Relaxed structures: amorphous Al40Hf30Si30 oxide

A learned potential made each cell by melting and quenching, and DFT then relaxed it at 0 K.

A cell of the glass, with its volume free (Al14Hf11O65Si11), relaxed in r2SCAN+rVV10:
101
Lattice="10.6676 0 0 0 10.6676 0 0 0 10.6676" pbc="T T T"
O 9.548 9.051 0.175
Al 0.111 10.37 0.163
O 5.892 2.894 0.443
Hf 4.828 4.465 0.393
O 2.343 2.457 0.511
O 10.58 1.33 0.683
O 1.83 10.076 0.701
O 4.832 10.56 0.787
Hf 8.173 7.568 0.894
O 0.246 3.965 0.977
Al 9.085 4.396 0.985
O 6.483 8.671 1.022
Si 0.893 2.47 1.215
O 3.298 5.471 1.447
O 7.789 5.609 1.59
Hf 1.266 5.753 1.747
O 8.61 3.03 1.947
O 1.046 7.67 2.026
Al 5.357 9.502 2.133
O 8.27 0.388 2.351
O 3.91 8.404 2.364
O 5.504 4.81 2.486
O 8.721 8.057 2.622
Hf 1.909 9.225 2.624
O 1.299 2.279 2.809
Si 8.117 1.891 2.927
O 10.249 5.455 2.903
Si 6.916 5.544 2.972
Hf 4.274 6.47 2.982
Al 9.015 9.666 3.025
O 0.071 10.111 2.969
O 6.204 6.967 3.332
O 6.622 2.131 3.424
O 5.649 10.266 3.639
O 2.344 5.943 3.747
Si 2.331 1.929 4.032
O 3.863 2.275 4.03
O 7.931 5.053 4.128
O 2.125 0.261 4.184
Si 9.512 5.48 4.347
O 9.066 1.924 4.374
O 2.241 8.465 4.537
Hf 0.026 0.603 4.739
Hf 5.483 1.255 4.733
O 9.051 9.878 4.803
Si 2.459 6.914 5.061
O 4.126 6.915 5.137
O 9.516 6.949 5.092
O 1.328 2.311 5.263
O 10.244 4.491 5.395
O 6.978 8.612 5.743
O 4.238 10.323 5.746
O 6.724 2.995 5.848
Al 2.458 9.784 5.85
O 0.616 9.649 6.015
Si 8.004 9.781 6.049
O 7.35 0.594 6.146
Al 8.312 2.148 6.072
O 1.388 6.691 6.221
Hf 5.109 8.515 6.206
Hf 10.477 7.864 6.464
O 10.134 1.283 6.616
O 4.695 1.928 6.825
Hf 0.479 3.441 6.797
O 2.286 0.376 7.115
Si 5.74 3.154 7.126
O 2.271 4.194 7.056
O 3.129 8.543 7.079
O 4.9 4.557 7.169
O 8.924 9.242 7.297
O 8.988 3.227 7.353
Al 4.051 0.441 7.542
Al 0.678 0.643 7.806
O 5.392 7.382 7.872
Si 3.477 4.732 7.96
O 5.414 9.99 7.955
O 7.83 5.573 8.141
O 1.094 2.24 8.518
O 6.574 2.946 8.463
Si 8.715 4.302 8.526
O 10.347 4.871 8.523
O 10.331 7.49 8.548
Al 3.718 7.731 8.523
O 3.138 6.149 8.558
Al 6.651 6.628 8.822
Al 9.296 8.97 9.04
O 0.003 10.257 9.032
O 3.499 0.858 9.269
O 3.649 3.765 9.313
O 7.577 8.16 9.408
Al 2.579 2.36 9.477
Si 10.633 6.172 9.525
O 7.296 0.595 9.891
O 3.954 8.799 9.851
Hf 6.092 9.752 9.881
Al 7.099 2.339 10.015
O 8.488 3.608 10.018
O 5.847 5.867 10.185
O 1.269 6.204 10.41
Al 3.362 10.292 10.539
O 9.414 6.056 10.62

A cell of the glass, with its volume free (Al14Hf10O63Si11), relaxed in r2SCAN+rVV10:
98
Lattice="10.8748 0 0 0 10.8748 0 0 0 10.8748" pbc="T T T"
Hf 0.611 4.049 0.027
O 4.828 0.43 0.091
O 5.469 3.805 0.134
Si 5.734 5.402 0.187
O 2.651 4.269 0.253
Hf 3.8 2.62 0.517
O 0.76 6.065 0.931
O 2.025 1.739 0.989
Hf 8.526 1.688 1.036
O 8.809 6.721 1.166
O 10.503 0.786 1.381
Hf 6.322 10.552 1.485
O 8.163 3.719 1.561
O 6.532 1.743 1.713
O 6.158 5.49 1.79
O 0.159 3.476 1.912
O 6.434 8.481 1.945
Al 7.213 6.904 2.024
Al 6.379 3.532 2.106
Al 10.379 6.611 2.056
O 8.173 10.689 2.332
Al 0.918 1.854 2.38
O 4.363 3.195 2.388
Al 9.464 3.763 2.746
O 10.588 8.09 2.95
O 9.179 2.089 3.158
O 9.755 5.41 3.3
O 5.445 10.423 3.313
Hf 9.516 0.212 3.709
O 0.594 0.674 3.683
O 2.095 2.726 3.674
Si 3.447 3.671 3.691
O 7.511 6.929 3.731
O 3.179 5.217 3.774
O 6.668 3.613 3.86
Hf 6.142 8.581 4.156
O 4.625 7.497 4.431
O 1.655 7.236 4.527
Si 0.271 7.944 4.469
Al 8.743 6.092 4.649
Al 4.841 0.237 4.831
O 3.164 0.305 4.809
Al 3.218 6.579 4.903
O 4.29 3.201 5.009
Si 5.915 3.096 5.174
O 7.963 9.214 5.19
O 0.355 9.415 5.193
Hf 1.683 1.42 5.299
O 9.887 7.26 5.329
O 8.789 0.725 5.489
O 6.04 1.467 5.493
O 10.776 2.542 5.581
O 8.928 4.649 5.762
O 5.553 9.819 5.786
O 7.64 6.6 6.342
O 6.424 4.043 6.405
Al 10.457 3.99 6.465
Al 8.63 8.131 6.469
Hf 7.219 10.699 6.539
O 3.169 6.319 6.649
Al 9.778 1.505 6.809
O 0.918 4.971 6.755
Si 7.644 5.024 6.827
Si 0.481 9.639 6.819
O 0.306 0.369 6.873
O 2.505 1.796 7.059
O 10.117 8.772 7.405
Si 2.257 5.381 7.552
O 1.822 9.158 7.565
O 9.837 3.029 7.817
O 7.777 9.144 7.79
O 8.468 0.859 7.879
O 3.184 4.104 8.018
O 8.041 4.818 8.329
O 6.001 0.625 8.433
Si 2.667 2.631 8.376
O 4.089 9.929 8.693
Al 9.184 9.154 8.927
Si 2.551 9.481 8.993
O 1.71 5.846 9.057
Si 4.66 0.419 9.331
Al 7.471 1.024 9.284
O 3.871 1.915 9.294
Al 8.932 3.571 9.265
O 1.373 2.672 9.383
O 9.134 7.58 9.615
O 10.102 10.42 9.652
O 1.999 10.813 9.674
O 7.708 2.552 10.014
O 2.459 8.291 10.064
O 9.669 4.997 10.224
Hf 0.44 0.862 10.4
O 7.062 6.037 10.359
Si 8.669 6.305 10.406
O 10.068 2.552 10.487
O 7.618 0.063 10.738
O 4.48 6.322 10.713
Hf 2.518 6.459 10.713

A cell of the glass, with its volume free (Al14Hf11O63Si10), relaxed in r2SCAN+rVV10:
98
Lattice="10.4651 0 0 0 10.4651 0 0 0 10.4651" pbc="T T T"
O 2.875 8.075 0.005
Al 6.414 4.572 0.267
O 1.84 0.983 0.386
O 7.789 5.766 0.527
O 8.239 8.152 0.572
O 4.305 1.854 0.696
Hf 0.277 10.376 0.823
O 2.403 3.558 1.044
O 7.306 3.179 1.066
Si 2.767 1.98 1.25
O 3.069 5.843 1.302
O 5.391 8.457 1.438
Hf 3.526 7.768 1.947
O 7.184 10.158 1.924
O 0.274 8.796 2.003
O 5.797 4.855 2.054
Al 8.265 6.206 2.191
O 9.961 1.12 2.413
Al 2.113 4.985 2.577
O 2.96 9.532 2.559
O 2.408 1.697 2.824
Al 7.002 3.59 2.773
Al 6.452 8.817 2.915
O 8.39 4.643 3.008
O 1.761 6.849 3.046
O 9.715 6.584 3.092
O 6.946 7.027 3.052
O 0.597 4.074 3.214
Si 0.416 7.731 3.188
Si 5.697 5.915 3.333
Hf 8.225 0.662 3.375
O 4.456 6.859 3.499
O 7.021 2.132 3.666
Hf 0.616 2.106 3.887
O 3.19 4.456 3.851
Hf 3.228 0.074 4.175
Al 9.766 4.976 4.164
O 7.908 9.256 4.157
O 5.325 9.366 4.264
O 4.414 1.59 4.537
O 6.209 4.931 4.492
O 1.256 0.36 4.585
O 0.024 8.392 4.621
O 9.329 1.559 4.963
O 0.674 5.452 5.405
Al 8.719 8.277 5.438
O 8.793 4.089 5.504
O 2.427 9.019 5.6
O 1.505 2.779 5.743
Hf 2.708 4.638 5.657
Si 5.952 9.329 5.799
Al 0.7 9.657 5.802
Al 7.175 4.838 5.949
O 8.903 6.513 5.878
Al 8.432 2.484 6.22
O 3.219 6.475 6.166
O 6.305 0.345 6.307
Hf 5.014 1.932 6.338
O 7.052 8.187 6.266
O 6.747 3.144 6.53
Si 3.268 8.009 6.537
O 9.521 9.391 6.534
Si 10.273 6.023 6.685
O 4.734 8.689 6.674
O 4.215 3.883 6.775
O 3.23 1.115 6.882
Si 1.777 1.776 7.066
O 0.785 0.491 7.185
O 6.266 5.659 7.252
O 0.569 7.224 7.44
O 10.227 4.773 7.733
O 8.77 1.831 7.846
Al 6.739 7.293 7.856
Al 5.532 4.137 8.132
O 2.845 8.213 8.097
O 1.543 2.814 8.31
Hf 9.408 10.362 8.294
O 4.983 2.303 8.551
O 8.274 6.86 8.575
O 7.723 9.478 8.693
Si 0.65 4.064 8.901
O 7.049 3.935 9.135
O 5.675 7.854 9.189
O 1.843 5.185 9.302
Hf 1.232 7.468 9.323
Al 4.09 8.62 9.283
O 0.306 9.254 9.513
O 4.681 10.223 9.612
Si 5.094 1.324 9.819
O 4.812 4.741 9.79
Hf 8.315 2.544 9.867
O 10.071 3.537 9.996
O 6.678 1.087 10.109
Si 8.667 6.883 10.103
O 9.283 0.754 10.24
O 10.233 6.581 10.347
Al 3.177 4.768 10.431
Hf 6.739 9.447 10.438

A cell of the glass, with its volume free (Al14Hf10O63Si11), relaxed in r2SCAN+rVV10:
98
Lattice="10.5648 0 0 0 10.5648 0 0 0 10.5648" pbc="T T T"
Al 0.963 5.963 0.047
Al 7.393 7.884 0.15
O 3.933 1.78 0.296
O 0.091 4.323 0.363
Al 4.751 8.876 0.543
O 8.215 9.4 0.711
O 7.987 6.385 1.11
Hf 9.534 0.257 1.185
Hf 6.908 4.343 1.208
O 3.549 7.687 1.22
O 5.49 10.463 1.202
O 9.419 2.285 1.314
Al 3.682 5.925 1.34
Si 5.014 1.454 1.416
O 5.196 5.108 1.37
O 6.283 2.448 1.486
O 6.111 8.062 1.486
Hf 1.613 8.626 1.488
O 1.405 2.151 1.597
Si 0.182 3.222 1.573
O 0.623 6.693 1.597
O 2.808 10.156 1.902
O 0.222 9.982 2.489
Hf 6.85 9.531 2.576
O 2.816 5.313 2.791
O 8.387 0.28 2.927
O 0.245 4.191 2.91
Al 8.212 6.51 2.873
O 4.379 1.543 2.986
Hf 2.251 1.036 3.075
O 7.676 4.753 3.179
Al 0.744 6.016 3.228
O 1.663 7.788 3.455
O 7.754 8.024 3.71
O 9.666 6.541 3.892
O 0.374 1.608 4.013
Si 3.383 4.408 4.004
O 5.75 9.766 4.134
O 2.506 3.057 4.166
O 4.912 3.902 4.26
Hf 9.766 0.098 4.355
Al 5.319 2.159 4.389
O 5.462 6.653 4.415
O 7.068 2.45 4.568
Si 7.744 3.948 4.642
O 2.163 10.206 4.642
Si 1.621 8.71 4.799
Hf 0.533 3.367 4.956
O 1.046 5.422 4.984
O 10.54 8.918 5.083
O 9.21 3.703 5.195
O 3.414 5.446 5.329
Al 9.331 7.609 5.311
Hf 6.094 8.203 5.34
Al 5.268 5.409 5.677
O 8.708 0.655 5.837
O 6.967 4.796 5.769
O 5.442 1.191 5.882
O 2.186 7.703 5.949
Si 2.071 6.099 6.054
O 8.007 8.471 6.188
Al 7.274 1.476 6.338
O 1.217 2.537 6.606
O 4.833 9.146 6.694
O 10.066 7.034 6.817
O 5.899 6.702 6.962
Si 5.197 0.081 7.118
O 4.773 4.322 7.143
O 1.98 5.428 7.499
O 6.822 10.552 7.549
O 7.222 2.662 7.565
Al 8.191 9.403 7.702
Hf 6.718 4.443 7.96
O 8.543 5.281 7.958
O 4.272 0.825 8.145
O 1.485 9.132 8.124
Si 1.172 2.53 8.197
Si 9.331 6.678 8.18
O 9.602 10.261 8.265
Al 5.3 7.184 8.51
O 3.546 7.253 8.513
O 10.335 3.065 8.689
Hf 3.481 4.833 8.676
O 1.417 0.972 8.837
O 8.363 7.871 8.848
O 2.609 2.999 8.851
Si 0.478 10.15 8.898
Si 2.557 8.382 9.096
O 5.379 5.523 9.271
O 10.269 6.038 9.353
Al 3.224 1.037 9.467
Al 9.455 4.331 9.477
O 5.898 8.316 9.683
O 3.38 9.594 9.898
O 7.744 4.09 9.972
O 1.554 7.671 10.15
O 2.67 5.332 10.53
O 0.403 9.949 10.521

A cell of the glass, with its volume free (Al14Hf11O63Si10), relaxed in r2SCAN+rVV10:
98
Lattice="10.5043 0 0 0 10.5043 0 0 0 10.5043" pbc="T T T"
O 2.634 0.9 0.006
Al 4.965 7.651 0.03
O 6.501 8.63 0.038
O 10.496 6.337 0.133
Si 8.98 10.017 0.12
O 5.61 1.158 0.17
O 8.872 8.54 0.727
Al 1.27 0.37 0.887
O 7.642 6.043 0.971
O 8.361 0.689 1.058
Si 3.665 3.748 1.148
O 9.365 3.961 1.119
O 2.229 4.549 1.118
Si 7.846 4.449 1.2
Al 3.228 6.273 1.422
Hf 0.335 5.097 1.669
O 4.696 7.326 1.793
O 1.786 9.496 1.821
Al 5.051 1.103 1.946
O 0.627 1.609 1.878
O 3.925 2.408 1.853
O 4.386 4.957 2.016
O 1.767 6.884 2.268
O 5.313 9.823 2.276
Si 7.994 0.992 2.598
O 7.14 4.322 2.662
O 6.537 1.7 2.823
Si 1.438 8.38 2.869
Hf 5.816 5.972 3.125
O 9.855 5.97 3.147
O 8.925 2.171 3.221
Si 0.098 2.058 3.304
Al 6.633 9.117 3.318
O 8.056 10.105 3.422
O 0.481 3.66 3.486
O 7.352 7.47 3.486
O 3.859 0.826 3.566
Al 4.073 9.604 3.623
O 10.473 8.576 3.678
Al 9.112 7.327 3.926
O 2.597 8.639 4.068
O 0.379 0.918 4.411
Hf 7.078 3.142 4.54
O 4.553 6.768 4.534
O 5.58 4.545 4.596
O 5.456 9.188 4.655
O 3.182 3.248 4.773
Si 3.841 1.789 4.897
Hf 10.501 4.942 5.048
Al 10.321 9.931 5.09
O 1.868 6.1 5.264
O 5.427 2.025 5.477
O 8.307 4.637 5.474
Hf 3.746 5.04 5.533
O 9.563 6.78 5.586
O 8.018 1.885 5.658
Al 2.12 7.831 5.671
O 3.453 0.747 6.06
O 0.922 8.994 6.164
O 0.513 3.67 6.331
Hf 5.37 7.922 6.261
O 9.124 9.905 6.387
Al 8.24 6.082 6.605
O 7.184 7.433 6.578
Al 5.01 0.922 6.943
O 4.967 5.991 6.911
O 3.335 8.058 6.926
Hf 8.434 1.202 7.41
O 3.087 4.493 7.422
O 5.481 9.708 7.377
Al 1.398 3.968 7.776
O 10.296 0.99 7.946
Hf 0.058 9.604 7.985
O 6.431 1.35 8.168
O 2.09 10.367 8.234
O 8.591 3.001 8.295
O 5.971 3.855 8.294
O 0.726 5.506 8.284
O 8.096 5.546 8.378
O 4.108 1.515 8.467
Al 2.917 8.828 8.468
O 9.55 7.688 8.62
Hf 4.484 5.306 8.724
O 1.7 2.631 8.799
Si 7.545 4.057 8.787
O 1.44 8.015 8.936
Si 2.525 1.291 8.96
Si 0.369 6.794 9.131
O 8.162 10.109 9.164
Al 5.401 2.442 9.396
O 5.931 6.581 9.426
Hf 5.963 10.144 9.367
O 4.213 9 9.617
Hf 7.92 7.257 9.947
O 4.291 3.707 10.136
O 3.517 6.468 10.177
O 0.035 10.258 10.254
O 7.135 3.745 10.394

A cell of the glass, with its volume free (Al14Hf10O63Si11), relaxed in r2SCAN+rVV10:
98
Lattice="10.8709 0 0 0 10.8709 0 0 0 10.8709" pbc="T T T"
O 5.13 3.363 0.319
O 8.096 8.851 0.362
O 2.519 2.768 0.564
O 6.054 0.03 0.656
O 2.211 5.654 0.651
O 7.462 3.961 1.031
Hf 0.346 6.773 0.999
O 9.547 0.534 1.061
O 8.965 6.444 1.189
Hf 1.661 9.641 1.241
Hf 6.29 1.999 1.253
Al 1.749 4.214 1.549
Hf 7.34 9.843 1.878
Si 2.962 1.944 1.977
Al 7.718 5.405 1.97
O 4.489 1.569 2.114
O 0.374 8.361 2.085
O 1.877 0.744 2.287
O 0.342 5.013 2.306
O 3.104 9.039 2.328
O 6.199 6.07 2.414
O 5.751 8.857 2.396
O 7.574 1.057 2.629
Al 9.34 1.18 2.647
O 2.426 3.235 2.915
O 10.384 2.497 3.079
Si 4.382 8.718 3.197
Al 10.121 4.186 3.436
O 8.471 4.869 3.426
O 8.354 9.232 3.416
Si 5.299 6.039 3.723
O 10.207 0.071 3.772
O 4.185 7.213 3.783
O 4.629 4.615 4.056
Hf 1.069 1.221 4.233
O 4.411 9.762 4.445
O 3.315 1.411 4.503
Si 9.29 9.788 4.599
Hf 3.259 3.503 5
O 6.296 6.418 5.036
Si 4.321 0.309 5.143
O 10.087 4.402 5.162
O 10.079 8.517 5.194
O 7.879 2.816 5.323
O 1.267 2.81 5.395
O 1.312 10.65 5.448
Hf 8.061 4.75 5.462
O 5.731 0.976 5.564
O 8.459 10.699 5.633
Al 7.505 1.239 5.878
O 2.265 4.97 5.899
Al 0.578 4.38 6.24
O 0.462 6.375 6.341
O 8.729 6.444 6.322
Si 10.037 7.383 6.377
Si 5.829 6.351 6.621
O 3.757 0.02 6.681
O 4.23 3.111 6.677
Al 2.226 9.964 6.702
Al 2.321 6.524 6.775
O 4.224 6.06 6.914
O 2.276 8.261 6.88
O 6.445 4.873 6.975
O 7.163 1.434 7.592
Hf 5.072 1.412 7.675
O 6.247 7.515 7.669
O 10.162 8.263 7.733
O 0.153 3.82 7.828
Al 4.627 4.482 7.904
O 1.637 10.174 8.343
O 1.87 6.487 8.558
O 5.412 3.095 8.804
Hf 0.922 8.259 8.786
O 5.779 10.827 9.005
O 3.41 1.518 9.094
O 3.174 4.255 9.073
Al 7.468 0.684 9.151
O 8.735 4.167 9.179
Si 10.298 3.755 9.254
O 5.451 5.581 9.3
Si 6.048 7.112 9.265
O 9.086 0.085 9.399
Al 2.287 0.292 9.612
Al 1.97 5.27 9.773
Hf 6.911 4.043 9.943
O 7.52 6.677 9.9
O 10.433 2.295 9.987
Al 3.851 2.963 10.058
O 5.326 8.271 10.076
O 0.327 4.737 10.245
O 10.17 7.481 10.188
O 7.267 2.005 10.313
Si 10.113 0.771 10.436
Al 5.032 9.968 10.389
O 0.779 0.122 10.582
O 1.579 8.151 10.727
O 3.314 10.288 10.736
Si 8.657 7.441 10.769
